Relaxed structures: P63/mmc SrIn2P2(10-10) on P-4m2 AlGaAs2(100) [zincblende (110)]

1 cell of SrIn2P2(10-10) on 3 of AlGaAs2(100), with [1-210] along [010]; the film is strained by −2.7% and −4.8% in the plane and +2.5% along its normal. The learned potential PET-MAD placed the film on the substrate, for up to three pairs of terminations. DFT then relaxed up to 6 Å on each side of the interface, with the rest of the substrate held and the rest of the film rigid, and the same atoms of each slab alone.

The interface (18 Al, 36 As, 18 Ga, 28 In, 28 P and 14 Sr atoms), relaxed in r2SCAN+rVV10:
142
Lattice="3.9959 0 0 0 17.0156 0 0 0 64" pbc="T T F"
As 1.995 4.082 6.62
As 1.995 9.754 6.62
As 1.995 15.426 6.62
Ga 3.993 5.254 7.312
Ga 3.993 10.925 7.312
Ga 3.993 16.597 7.312
Al 1.998 2.847 8.752
Al 1.998 8.518 8.752
Al 1.998 14.19 8.752
As 3.994 1.431 8.87
As 3.994 7.103 8.87
As 3.994 12.775 8.87
As 2.001 4.216 10.824
As 2.001 9.888 10.824
As 2.001 15.56 10.824
Ga 0.004 5.654 10.868
Ga 0.004 11.325 10.868
Ga 0.004 16.997 10.868
As 0 1.421 12.846
Al 1.998 2.836 12.846
As 0 7.093 12.846
Al 1.998 8.508 12.846
As 0 12.765 12.846
Al 1.998 14.18 12.846
Ga 0 0 14.844
As 1.998 4.251 14.844
Ga 0 5.672 14.844
As 1.998 9.923 14.844
Ga 0 11.344 14.844
As 1.998 15.595 14.844
As 0 1.421 16.842
Al 1.998 2.836 16.842
As 0 7.093 16.842
Al 1.998 8.508 16.842
As 0 12.765 16.842
Al 1.998 14.18 16.842
Ga 0 0 18.84
As 1.998 4.251 18.84
Ga 0 5.672 18.84
As 1.998 9.923 18.84
Ga 0 11.344 18.84
As 1.998 15.595 18.84
As 0 1.421 20.838
Al 1.998 2.836 20.838
As 0 7.093 20.838
Al 1.998 8.508 20.838
As 0 12.765 20.838
Al 1.998 14.18 20.838
Ga 0 0 22.836
As 1.998 4.251 22.836
Ga 0 5.672 22.836
As 1.998 9.923 22.836
Ga 0 11.344 22.836
As 1.998 15.595 22.836
As 3.962 1.42 24.827
Al 1.958 2.839 24.82
As 3.966 7.074 24.84
Al 1.969 8.494 24.842
Al 1.966 14.163 24.817
As 3.96 12.731 24.864
As 1.887 4.242 26.817
Ga 3.94 11.243 26.843
As 1.972 15.685 26.773
Ga 3.965 0.102 26.908
Ga 3.874 5.692 26.88
As 1.927 9.827 26.91
Al 1.925 2.428 28.408
Al 2.001 13.932 28.388
Al 1.739 8.161 28.758
As 0.006 12.71 28.864
As 3.735 6.77 29.048
As 3.927 1.236 29.099
In 0.521 8.874 31.24
In 0.179 11.613 31.363
P 2.194 12.876 32.3
P 2.482 7.775 32.385
Sr 0.395 5.806 33.436
Sr 0.228 14.803 33.496
In 2.331 8.969 34.687
In 2.237 11.703 34.68
P 2.349 4.136 34.762
P 2.242 16.483 34.764
P 0.323 7.907 35.918
P 0.251 12.757 35.917
In 0.246 0.447 35.971
In 0.343 3.171 35.976
Sr 2.306 6.038 37.113
Sr 2.264 14.606 37.133
In 0.283 8.989 38.329
In 0.296 11.656 38.335
P 0.292 4.24 38.403
P 0.287 16.405 38.402
In 2.285 0.481 39.645
In 2.29 3.149 39.646
P 2.284 7.897 39.572
P 2.291 12.748 39.577
Sr 0.289 6.07 40.809
Sr 0.29 14.575 40.811
P 2.29 4.24 42.048
In 2.281 8.989 41.974
In 2.294 11.656 41.98
P 2.285 16.405 42.046
P 0.286 7.897 43.217
P 0.293 12.748 43.222
In 0.287 0.481 43.29
In 0.292 3.149 43.29
Sr 2.287 6.07 44.454
Sr 2.288 14.575 44.456
In 0.283 8.989 45.618
In 0.296 11.656 45.624
P 0.292 4.24 45.692
P 0.287 16.405 45.691
In 2.285 0.481 46.934
In 2.29 3.149 46.935
P 2.284 7.897 46.861
P 2.291 12.748 46.867
Sr 0.289 6.07 48.098
Sr 0.29 14.575 48.1
P 2.29 4.24 49.337
In 2.281 8.989 49.263
In 2.294 11.656 49.269
P 2.285 16.405 49.335
P 0.286 7.897 50.506
P 0.293 12.748 50.511
In 0.287 0.481 50.579
In 0.292 3.149 50.579
Sr 2.285 6.107 51.767
Sr 2.287 14.536 51.77
In 0.287 8.992 52.924
In 0.291 11.663 52.933
P 0.289 4.223 53.026
P 0.287 16.431 53.021
P 2.286 7.974 54.127
P 2.289 12.676 54.135
In 2.284 0.454 54.27
In 2.288 3.198 54.284
Sr 0.289 6.336 55.357
Sr 0.29 14.318 55.355
P 2.289 4.506 56.717
P 2.286 16.166 56.697
In 0.287 0.463 57.428
In 0.291 3.201 57.465

The strained slab of P63/mmc SrIn2P2(10-10) alone (28 In, 28 P and 14 Sr atoms), relaxed in r2SCAN+rVV10:
70
Lattice="3.9959 0 0 0 17.0156 0 0 0 40.32" pbc="T T F"
In 0.153 8.982 7.337
In 0.152 11.678 7.309
P 2.151 7.597 7.875
P 2.151 13.051 7.877
Sr 0.153 5.771 9.249
Sr 0.152 14.874 9.25
In 2.15 8.938 10.304
In 2.151 11.707 10.301
P 2.151 4.149 10.488
P 2.15 16.496 10.49
P 0.152 7.915 11.565
P 0.153 12.727 11.566
In 0.152 0.472 11.702
In 0.153 3.157 11.702
Sr 2.151 6.024 12.837
Sr 2.15 14.618 12.837
In 0.147 8.988 14.033
In 0.159 11.655 14.039
P 0.155 4.239 14.107
P 0.15 16.404 14.106
In 2.148 0.48 15.349
In 2.154 3.148 15.35
P 2.147 7.896 15.276
P 2.154 12.747 15.281
Sr 0.152 6.069 16.513
Sr 0.153 14.574 16.515
In 2.145 8.988 17.678
In 2.157 11.655 17.684
P 2.153 4.239 17.752
P 2.148 16.404 17.75
P 0.149 7.896 18.921
P 0.156 12.747 18.926
In 0.15 0.48 18.994
In 0.156 3.148 18.994
Sr 2.151 6.069 20.158
Sr 2.151 14.574 20.16
In 0.147 8.988 21.323
In 0.159 11.655 21.328
P 0.155 4.239 21.397
P 0.15 16.404 21.395
In 2.148 0.48 22.638
In 2.154 3.148 22.639
P 2.147 7.896 22.565
P 2.154 12.747 22.571
Sr 0.152 6.069 23.803
Sr 0.153 14.574 23.804
P 2.153 4.239 25.041
In 2.145 8.988 24.967
In 2.157 11.655 24.973
P 2.148 16.404 25.039
P 0.149 7.896 26.21
P 0.156 12.747 26.215
In 0.15 0.48 26.283
In 0.156 3.148 26.283
Sr 2.149 6.106 27.471
Sr 2.151 14.536 27.474
In 0.151 8.991 28.628
In 0.154 11.662 28.638
P 0.152 4.222 28.731
P 0.15 16.431 28.725
P 2.149 7.973 29.832
P 2.153 12.675 29.839
In 2.148 0.454 29.975
In 2.152 3.198 29.988
Sr 0.152 6.335 31.061
Sr 0.154 14.317 31.059
P 2.152 4.505 32.421
P 2.149 16.165 32.401
In 0.151 0.462 33.132
In 0.154 3.2 33.17

The interface (18 Al, 36 As, 18 Ga, 28 In, 28 P and 14 Sr atoms), relaxed in r2SCAN+rVV10:
142
Lattice="3.9959 0 0 0 17.0156 0 0 0 64" pbc="T T F"
As 3.987 1.241 6.504
As 3.987 6.913 6.504
As 3.987 12.585 6.504
Al 1.989 2.427 7.161
Al 1.989 8.099 7.161
Al 1.989 13.771 7.161
Ga 0 0.022 8.651
As 1.997 4.26 8.743
Ga 0 5.694 8.651
As 1.997 9.932 8.743
Ga 0 11.366 8.651
As 1.997 15.604 8.743
As 3.993 1.405 10.718
Al 1.996 2.828 10.743
As 3.993 7.076 10.718
Al 1.996 8.499 10.743
As 3.993 12.748 10.718
Al 1.996 14.171 10.743
Ga 0 0 12.729
As 1.998 4.251 12.729
Ga 0 5.672 12.729
As 1.998 9.923 12.729
Ga 0 11.344 12.729
As 1.998 15.595 12.729
As 0 1.421 14.727
Al 1.998 2.836 14.727
As 0 7.093 14.727
Al 1.998 8.508 14.727
As 0 12.765 14.727
Al 1.998 14.18 14.727
Ga 0 0 16.724
As 1.998 4.251 16.724
Ga 0 5.672 16.724
As 1.998 9.923 16.724
Ga 0 11.344 16.724
As 1.998 15.595 16.724
As 0 1.421 18.723
Al 1.998 2.836 18.723
As 0 7.093 18.723
Al 1.998 8.508 18.723
As 0 12.765 18.723
Al 1.998 14.18 18.723
Ga 0 0 20.72
As 1.998 4.251 20.72
Ga 0 5.672 20.72
As 1.998 9.923 20.72
Ga 0 11.344 20.72
As 1.998 15.595 20.72
As 0 1.421 22.718
Al 1.998 2.836 22.718
As 0 7.093 22.718
Al 1.998 8.508 22.718
As 0 12.765 22.718
Al 1.998 14.18 22.718
Ga 3.995 5.646 24.697
Ga 3.996 11.314 24.689
As 1.998 15.583 24.74
Ga 0 17.003 24.696
As 1.997 4.22 24.753
As 1.998 9.892 24.754
As 3.995 1.447 26.681
As 3.995 7.061 26.721
As 3.995 12.763 26.686
Al 1.997 2.891 26.848
Al 1.997 8.485 26.786
Al 1.997 14.18 26.756
Ga 3.995 5.185 28.248
Ga 3.995 10.89 28.174
Ga 3.993 16.676 28.259
As 1.997 9.749 28.923
As 1.995 15.491 28.855
As 1.997 4.062 29.017
In 1.988 14.085 31.24
In 1.986 11.316 31.366
P 3.984 10.116 32.347
P 3.986 15.234 32.302
Sr 1.987 0.142 33.517
Sr 1.986 8.179 33.52
In 3.984 11.315 34.704
In 3.986 14.049 34.673
P 3.984 1.817 34.785
P 3.985 6.505 34.786
P 1.986 10.249 35.926
P 1.988 15.096 35.919
In 1.986 2.801 35.991
In 1.987 5.519 35.994
Sr 3.985 8.383 37.147
Sr 3.984 16.955 37.147
In 1.98 11.337 38.346
P 1.984 1.738 38.419
P 1.989 6.589 38.421
In 1.993 14.005 38.352
P 3.981 10.245 39.589
P 3.988 15.096 39.595
In 3.982 2.83 39.662
In 3.988 5.497 39.663
Sr 1.986 8.419 40.827
Sr 1.987 16.924 40.828
In 3.978 11.337 41.991
In 3.991 14.005 41.997
P 3.982 1.738 42.063
P 3.987 6.589 42.065
P 1.983 10.245 43.234
P 1.99 15.096 43.239
In 1.984 2.83 43.307
In 1.99 5.497 43.307
Sr 3.984 8.419 44.471
Sr 3.985 16.924 44.473
In 1.98 11.337 45.636
In 1.993 14.005 45.642
P 1.984 1.738 45.708
P 1.989 6.589 45.71
P 3.981 10.245 46.878
P 3.988 15.096 46.884
In 3.982 2.83 46.952
In 3.988 5.497 46.952
Sr 1.986 8.419 48.116
Sr 1.987 16.924 48.118
In 3.978 11.337 49.28
In 3.991 14.005 49.286
P 3.982 1.738 49.353
P 3.987 6.589 49.354
P 1.983 10.245 50.523
P 1.99 15.096 50.529
In 1.984 2.83 50.596
In 1.99 5.497 50.597
Sr 3.982 8.456 51.785
Sr 3.984 16.885 51.788
In 1.984 11.341 52.942
P 1.984 1.764 53.038
P 1.986 6.572 53.044
In 1.988 14.012 52.951
P 3.983 10.322 54.145
P 3.987 15.025 54.153
In 3.982 2.803 54.288
In 3.986 5.547 54.301
Sr 1.986 8.684 55.374
Sr 1.988 16.666 55.372
P 3.983 1.499 56.714
P 3.986 6.855 56.734
In 1.985 2.811 57.445
In 1.988 5.55 57.483
